Relaxed point defects in IrO3 (R-3c)

Each is one defect in a periodic cell, named by the atoms that it adds and removes. Nearby atoms may have rearranged, and its site needn't be the most stable one. Unless it was free, the lattice is the bulk crystal's, which may come from another functional.

One interstitial Se atom (Ir16O48Se, net moment 2.4 μB), relaxed in r2SCAN with the lattice free:
65
Lattice="4.8422 8.3869 0 4.8422 -8.3869 0 0 5.5913 -8.6479" pbc="T T T"
O 5.531 -1.427 -7.595
O 3.266 0.115 -7.595
O 5.734 1.305 -7.595
O 3.137 2.833 -7.61
O 8.116 2.872 -7.616
O 0.854 4.114 -7.616
O 5.619 4.242 -7.57
O 8.084 5.489 -7.61
O 3.29 5.591 -7.57
O 5.623 6.934 -7.57
O 3.311 8.445 -7.61
O 5.561 9.782 -7.616
Se 4.844 11.18 -6.731
Ir 4.844 -0.002 -6.509
Ir 2.561 4.238 -6.47
Ir 7.155 4.288 -6.47
Ir 4.815 8.241 -6.47
O 1.435 2.823 -5.537
O 8.943 4.02 -5.537
O 4.153 9.924 -5.537
O 3.968 -1.319 -5.444
O 6.422 -0.102 -5.444
O 4.141 1.415 -5.444
O 6.458 2.9 -5.416
O 4.072 4.169 -5.393
O 1.708 5.536 -5.416
O 6.46 5.631 -5.393
O 4 6.968 -5.393
O 6.366 8.331 -5.416
Ir 2.426 -1.388 -4.318
Ir 7.253 -1.403 -4.318
Ir 4.853 2.785 -4.318
Ir 4.844 -5.593 -4.024
O 3.296 -2.725 -3.263
O 7.976 0.019 -3.263
O 3.26 2.7 -3.263
O 5.592 4.188 -3.263
O 3.256 5.642 -3.263
O 5.683 6.938 -3.263
O 5.686 -1.445 -3.246
O 3.173 -0.01 -3.246
O 5.672 1.448 -3.246
O 5.651 -4.195 -3.142
O 0.81 1.395 -3.142
O 8.071 2.793 -3.142
Ir 4.844 5.589 -2.216
Ir 4.858 -2.749 -2.143
Ir 2.458 1.359 -2.143
Ir 7.216 1.383 -2.143
O 3.981 4.239 -1.17
O 6.445 5.517 -1.17
O 4.106 7.012 -1.17
O 4.053 -4.153 -1.11
O 4.087 -1.383 -1.088
O 6.417 0.033 -1.088
O 4.027 1.343 -1.088
O 8.834 1.388 -1.11
O 1.644 2.758 -1.11
O 6.46 -2.869 -1.049
O 1.553 0.032 -1.049
O 6.519 2.831 -1.049
Ir 2.497 -4.15 -0.087
Ir 9.609 0.039 -0.087
Ir 2.425 4.104 -0.087
Ir 4.844 -0.002 -0.022
